Relaxed surfaces of IrAs7P24Ga32 (P-43m)

Miller indices refer to the conventional cell with roughly a = 11.0 Å. A slab's termination, or an adsorbate's site, needn't be the most stable one. Unless it was free, the lattice is the bulk crystal's, which may come from another functional.

A (110) slab (14 As, 64 Ga, 2 Ir and 48 P atoms), relaxed in r2SCAN with the first 64 atoms held:
128
Lattice="11.0032 0 0 0 15.5609 0 0 0 27.9747" pbc="T T F"
As 0 0 11.054
As 5.502 0 11.054
Ga 4.103 1.977 11.054
Ga 9.603 1.981 11.054
P 0.007 3.894 11.054
P 5.502 3.891 11.054
Ga 4.105 5.802 11.054
Ga 9.618 5.822 11.054
Ir 0 7.78 11.054
As 5.502 7.78 11.054
Ga 9.618 9.739 11.054
Ga 4.105 9.758 11.054
P 0.007 11.667 11.054
P 5.502 11.67 11.054
Ga 4.103 13.584 11.054
Ga 9.603 13.58 11.054
Ga 1.401 0 13.034
Ga 6.9 0 13.031
P 2.751 1.945 12.999
P 8.253 1.946 12.999
Ga 1.399 3.889 12.967
Ga 6.902 3.89 12.963
P 2.748 5.832 12.992
P 8.255 5.842 13.002
Ga 1.385 7.78 13.012
Ga 6.899 7.78 13.032
P 2.748 9.729 12.992
P 8.255 9.719 13.002
Ga 1.399 11.672 12.967
Ga 6.902 11.671 12.963
P 2.751 13.616 12.999
P 8.253 13.615 12.999
P 5.501 0 14.944
P 10.996 0 14.947
Ga 4.101 1.91 14.944
Ga 9.605 1.913 14.943
As 0 3.89 14.944
As 5.502 3.89 14.944
Ga 4.101 5.871 14.944
Ga 9.605 5.867 14.945
P 5.501 7.78 14.944
P 10.996 7.78 14.94
Ga 4.101 9.69 14.944
Ga 9.605 9.694 14.945
As 0 11.671 14.944
As 5.502 11.671 14.944
Ga 9.605 13.648 14.943
Ga 4.101 13.651 14.944
Ga 1.385 0 16.875
Ga 6.899 0 16.856
P 2.748 1.948 16.895
P 8.255 1.939 16.886
Ga 1.399 3.891 16.921
Ga 6.902 3.89 16.925
P 2.751 5.836 16.888
P 8.253 5.835 16.889
Ga 1.401 7.78 16.853
Ga 6.9 7.78 16.857
P 2.751 9.725 16.888
P 8.253 9.726 16.889
Ga 1.399 11.67 16.921
Ga 6.902 11.671 16.925
P 2.748 13.613 16.895
P 8.255 13.622 16.886
As 0.159 3.895 6.882
As 5.654 3.892 6.879
As 0.159 11.665 6.882
As 5.654 11.669 6.879
P 0.112 0 7.004
P 5.616 0 7.003
P 0.106 7.78 7.04
P 5.607 7.78 7.005
Ga 4.478 1.924 7.603
Ga 9.982 1.929 7.602
Ga 9.978 5.848 7.632
Ga 4.473 5.858 7.61
Ga 4.473 9.703 7.61
Ga 9.978 9.713 7.632
Ga 4.478 13.636 7.603
Ga 9.982 13.632 7.602
Ga 1.379 0 9.014
Ga 6.881 0 9.015
Ga 1.369 7.78 9.044
Ga 6.875 7.78 9.014
P 2.719 1.954 9.124
P 8.221 1.957 9.122
Ga 1.343 3.886 9.06
Ga 6.837 3.886 9.058
P 2.714 5.821 9.135
P 8.209 5.826 9.135
P 2.714 9.739 9.135
P 8.209 9.735 9.135
Ga 1.343 11.675 9.06
Ga 6.837 11.675 9.058
P 2.719 13.606 9.124
P 8.221 13.604 9.122
Ir 10.945 0 18.814
P 5.478 3.886 18.83
P 10.98 3.901 18.822
As 10.986 7.78 18.849
P 5.478 11.675 18.83
P 10.98 11.66 18.822
As 5.486 0 18.858
Ga 4.072 1.984 18.892
Ga 9.59 1.995 18.876
Ga 4.078 5.795 18.887
Ga 9.571 5.802 18.884
As 5.482 7.78 18.851
Ga 4.078 9.766 18.887
Ga 9.571 9.759 18.884
Ga 4.072 13.577 18.892
Ga 9.59 13.566 18.876
Ga 1.735 0 20.346
Ga 7.347 0 20.378
Ga 1.718 3.902 20.362
Ga 7.241 3.885 20.353
Ga 1.817 7.78 20.397
Ga 7.314 7.78 20.399
Ga 1.718 11.659 20.362
Ga 7.241 11.676 20.353
P 2.855 1.968 20.926
P 2.855 13.593 20.926
P 8.429 1.974 20.956
P 2.904 5.806 20.953
P 8.405 5.805 20.951
P 2.904 9.754 20.953
P 8.405 9.756 20.951
P 8.429 13.587 20.956

A (110) slab (14 As, 64 Ga, 2 Ir and 48 P atoms), relaxed in r2SCAN with the first 64 atoms held:
128
Lattice="11.0032 0 0 0 15.5609 0 0 0 27.9713" pbc="T T F"
Ga 9.605 1.913 11.049
P 5.501 7.78 11.05
P 10.996 7.78 11.047
Ga 9.605 13.648 11.049
P 5.501 0 11.051
P 10.996 0 11.054
Ga 4.101 1.91 11.05
As 0 3.89 11.05
As 5.502 3.89 11.05
Ga 4.101 5.871 11.05
Ga 9.605 5.867 11.051
Ga 4.101 9.69 11.05
Ga 9.605 9.694 11.051
As 0 11.671 11.05
As 5.502 11.671 11.05
Ga 4.101 13.651 11.05
Ga 1.385 0 12.982
Ga 6.899 0 12.962
P 2.748 1.948 13.002
P 8.255 1.939 12.992
Ga 1.399 3.891 13.027
Ga 6.902 3.89 13.031
P 2.751 5.836 12.995
P 8.253 5.835 12.996
Ga 1.401 7.78 12.96
Ga 6.9 7.78 12.963
P 2.751 9.725 12.995
P 8.253 9.726 12.996
Ga 1.399 11.67 13.027
Ga 6.902 11.671 13.031
P 2.748 13.613 13.002
P 8.255 13.622 12.992
Ir 0 0 14.94
As 5.502 0 14.94
Ga 4.105 1.978 14.94
Ga 9.618 1.959 14.94
P 0.007 3.887 14.94
P 5.502 3.89 14.94
Ga 4.103 5.803 14.94
Ga 9.603 5.8 14.94
As 0 7.78 14.94
As 5.502 7.78 14.94
Ga 4.103 9.758 14.94
Ga 9.603 9.761 14.94
P 0.007 11.674 14.94
P 5.502 11.671 14.94
Ga 4.105 13.583 14.94
Ga 9.618 13.602 14.94
Ga 1.385 0 16.899
Ga 6.899 0 16.918
P 2.748 1.948 16.879
P 8.255 1.939 16.889
Ga 1.399 3.891 16.854
Ga 6.902 3.89 16.85
P 2.751 5.836 16.886
P 8.253 5.835 16.885
Ga 1.401 7.78 16.921
Ga 6.9 7.78 16.918
P 2.751 9.725 16.886
P 8.253 9.726 16.885
Ga 1.399 11.67 16.854
Ga 6.902 11.671 16.85
P 2.748 13.613 16.879
P 8.255 13.622 16.889
As 0.167 0 6.873
As 5.662 0 6.87
Ir 0.18 7.78 6.932
As 5.662 7.78 6.878
P 0.12 3.917 6.997
P 5.612 3.889 6.997
P 0.12 11.644 6.997
P 5.612 11.672 6.997
Ga 4.48 1.961 7.601
Ga 9.984 1.98 7.586
Ga 4.482 5.815 7.608
Ga 9.991 5.878 7.617
Ga 4.482 9.746 7.608
Ga 9.991 9.683 7.617
Ga 4.48 13.599 7.601
Ga 9.984 13.581 7.586
Ga 6.846 0 9.049
Ga 1.378 3.889 9.007
Ga 6.884 3.89 9.005
Ga 1.294 7.78 9.042
Ga 1.378 11.672 9.007
Ga 6.884 11.671 9.005
Ga 1.344 0 9.055
P 2.718 1.934 9.12
P 8.226 1.937 9.114
P 2.712 5.848 9.112
P 8.219 5.852 9.128
Ga 6.841 7.78 9.06
P 2.712 9.713 9.112
P 8.219 9.709 9.128
P 2.718 13.627 9.12
P 8.226 13.624 9.114
P 5.467 0 18.819
P 10.961 0 18.808
As 5.476 3.888 18.842
As 10.977 3.889 18.846
P 5.47 7.78 18.82
P 10.97 7.78 18.822
As 5.476 11.673 18.842
As 10.977 11.672 18.846
Ga 4.068 1.903 18.885
Ga 9.568 1.906 18.887
Ga 4.072 5.875 18.882
Ga 9.573 5.874 18.884
Ga 4.072 9.686 18.882
Ga 9.573 9.687 18.884
Ga 4.068 13.658 18.885
Ga 9.568 13.655 18.887
Ga 1.708 0 20.345
Ga 7.211 0 20.361
Ga 1.808 3.891 20.39
Ga 7.309 3.887 20.392
Ga 1.713 7.78 20.36
Ga 7.213 7.78 20.36
Ga 1.808 11.669 20.39
Ga 7.309 11.674 20.392
P 2.887 1.911 20.943
P 2.895 5.867 20.945
P 8.391 5.867 20.945
P 2.895 9.693 20.945
P 8.391 9.694 20.945
P 2.887 13.65 20.943
P 8.392 1.912 20.951
P 8.392 13.649 20.951

A (211) slab (21 As, 96 Ga, 3 Ir and 72 P atoms), relaxed in r2SCAN with the first 64 atoms held:
192
Lattice="15.5609 0 0 0 19.0582 0 0 0 26.7347" pbc="T T F"
P 1.945 -0.001 11.673
P 5.832 0.004 11.667
P 9.729 0.004 11.667
P 13.616 -0.001 11.673
Ga 1.977 2.369 11.654
Ga 5.802 2.37 11.655
Ga 9.758 2.37 11.655
Ga 13.584 2.369 11.654
P 1.939 9.528 11.676
P 5.835 9.529 11.673
P 9.726 9.529 11.673
P 13.622 9.528 11.676
Ga 1.959 11.906 11.665
Ga 5.8 11.897 11.652
Ga 9.761 11.897 11.652
Ga 13.602 11.906 11.665
As 0 3.176 12.796
P 3.891 3.177 12.796
As 7.78 3.176 12.796
P 11.67 3.177 12.796
Ga 3.89 5.544 12.837
Ga 11.671 5.544 12.837
Ga 0 5.598 12.796
Ga 7.78 5.598 12.794
Ir 0 12.705 12.796
P 3.887 12.709 12.801
As 7.78 12.705 12.796
P 11.674 12.709 12.801
Ga 0 15.104 12.796
Ga 3.891 15.075 12.833
Ga 7.78 15.131 12.796
Ga 11.67 15.075 12.833
P 1.946 6.353 13.919
P 5.842 6.357 13.919
P 9.719 6.357 13.919
P 13.615 6.353 13.919
Ga 1.913 8.721 13.9
Ga 5.867 8.722 13.899
Ga 9.694 8.722 13.899
Ga 13.648 8.721 13.9
P 1.948 15.875 13.92
P 5.836 15.882 13.918
P 9.725 15.882 13.918
P 13.613 15.875 13.92
Ga 1.91 18.25 13.898
Ga 5.871 18.25 13.898
Ga 9.69 18.25 13.898
Ga 13.651 18.25 13.898
P 0 -0.001 15.041
As 3.89 0 15.042
P 7.78 0 15.041
As 11.671 0 15.042
Ga 3.89 2.426 15.042
Ga 11.671 2.426 15.042
P 0 9.528 15.034
As 3.89 9.529 15.042
P 7.78 9.522 15.038
As 11.671 9.529 15.042
Ga 3.891 11.951 15.042
Ga 11.67 11.951 15.042
Ga 0 2.369 15.079
Ga 7.78 2.368 15.078
Ga 0 11.906 15.057
Ga 7.78 11.897 15.083
Ga 7.78 1.475 6.36
P 2.765 6.225 7.174
P 5.029 6.215 7.164
P 10.532 6.215 7.164
P 12.795 6.225 7.174
P 1.129 15.796 7.174
P 14.432 15.796 7.174
P 6.663 16.326 7.338
P 8.898 16.326 7.338
Ga 0 2.924 7.613
Ga 3.891 12.29 7.648
Ga 11.67 12.29 7.648
Ga 2.212 8.378 7.748
Ga 13.349 8.378 7.748
Ga 1.759 17.938 7.744
Ga 13.801 17.938 7.744
Ga 5.587 8.364 7.763
Ga 9.974 8.364 7.763
Ga 6.186 18.488 8.079
Ga 9.375 18.488 8.079
As 0 9.399 8.158
As 7.78 9.418 8.165
As 0 0.373 8.311
P 3.844 18.977 8.272
P 11.717 18.977 8.272
P 3.902 9.799 8.391
P 11.659 9.799 8.391
Ir 7.78 1.279 8.684
Ga 3.841 2.192 8.827
Ga 11.72 2.192 8.827
Ga 7.78 11.83 8.828
Ga 0 11.783 8.864
P 6 2.889 9.314
P 9.561 2.889 9.314
Ga 5.818 5.361 9.322
Ga 9.743 5.361 9.322
P 1.861 3.176 9.405
P 13.7 3.176 9.405
Ga 2.052 5.531 9.406
Ga 13.509 5.531 9.406
P 2.032 12.695 9.409
P 13.529 12.695 9.409
P 5.766 12.77 9.383
P 9.795 12.77 9.383
Ga 1.759 15.061 9.39
Ga 13.802 15.061 9.39
Ga 6.02 15.181 9.372
Ga 9.54 15.181 9.372
P 7.78 6.248 10.428
As 3.88 15.821 10.448
As 11.681 15.821 10.448
P 0 6.307 10.459
Ga 7.78 18.43 10.534
As 3.969 6.324 10.62
As 11.592 6.324 10.62
Ga 7.78 8.645 10.576
Ga 0 8.667 10.591
Ga 3.898 8.781 10.574
Ga 11.663 8.781 10.574
Ga 3.875 18.241 10.589
Ga 11.686 18.241 10.589
Ga 0 18.324 10.562
P 0 15.944 10.655
P 7.78 16.02 10.671
Ga 1.967 5.493 16.09
Ga 5.938 5.54 16.119
Ga 9.623 5.54 16.119
Ga 13.594 5.493 16.09
Ga 1.975 15.028 16.094
Ga 5.809 15.029 16.094
Ga 9.752 15.029 16.094
Ga 13.586 15.028 16.094
P 1.951 3.146 16.21
P 13.61 3.146 16.21
P 5.838 3.17 16.202
P 9.723 3.17 16.202
P 1.954 12.678 16.211
P 5.83 12.667 16.215
P 9.731 12.667 16.215
P 13.607 12.678 16.211
P 3.915 6.449 17.134
P 11.645 6.449 17.134
As 0 6.481 17.229
Ir 7.78 6.688 17.167
As 0 16.022 17.218
P 3.892 15.988 17.177
As 7.78 16.022 17.227
P 11.669 15.988 17.177
Ga 3.874 8.912 17.427
Ga 11.687 8.912 17.427
Ga 0 9.038 17.403
Ga 7.78 9.195 17.419
Ga 0 18.587 17.406
Ga 7.78 18.599 17.411
Ga 3.902 18.504 17.454
Ga 11.659 18.504 17.454
Ga 1.954 2.274 18.481
Ga 5.877 2.302 18.476
Ga 9.684 2.302 18.476
Ga 13.607 2.274 18.481
Ga 1.941 11.777 18.471
Ga 5.844 11.769 18.47
Ga 9.717 11.769 18.47
Ga 13.62 11.777 18.471
P 5.823 9.412 18.65
P 9.738 9.412 18.65
P 1.943 9.455 18.635
P 13.618 9.455 18.635
P 1.945 19.004 18.638
P 5.847 19.027 18.645
P 9.714 19.027 18.645
P 13.616 19.004 18.638
Ga 7.78 5.003 18.701
Ga 3.909 4.94 18.779
Ga 11.652 4.94 18.779
Ga 7.78 14.341 18.814
Ga 0 14.355 18.819
Ga 3.898 14.424 18.771
Ga 11.663 14.424 18.771
Ga 0 4.833 18.853
P 7.78 3.065 19.743
P 0 2.894 19.807
P 0 12.425 19.799
P 7.78 12.408 19.794
As 3.902 3.007 19.937
As 11.659 3.007 19.937
As 3.899 12.488 19.938
As 11.662 12.488 19.938
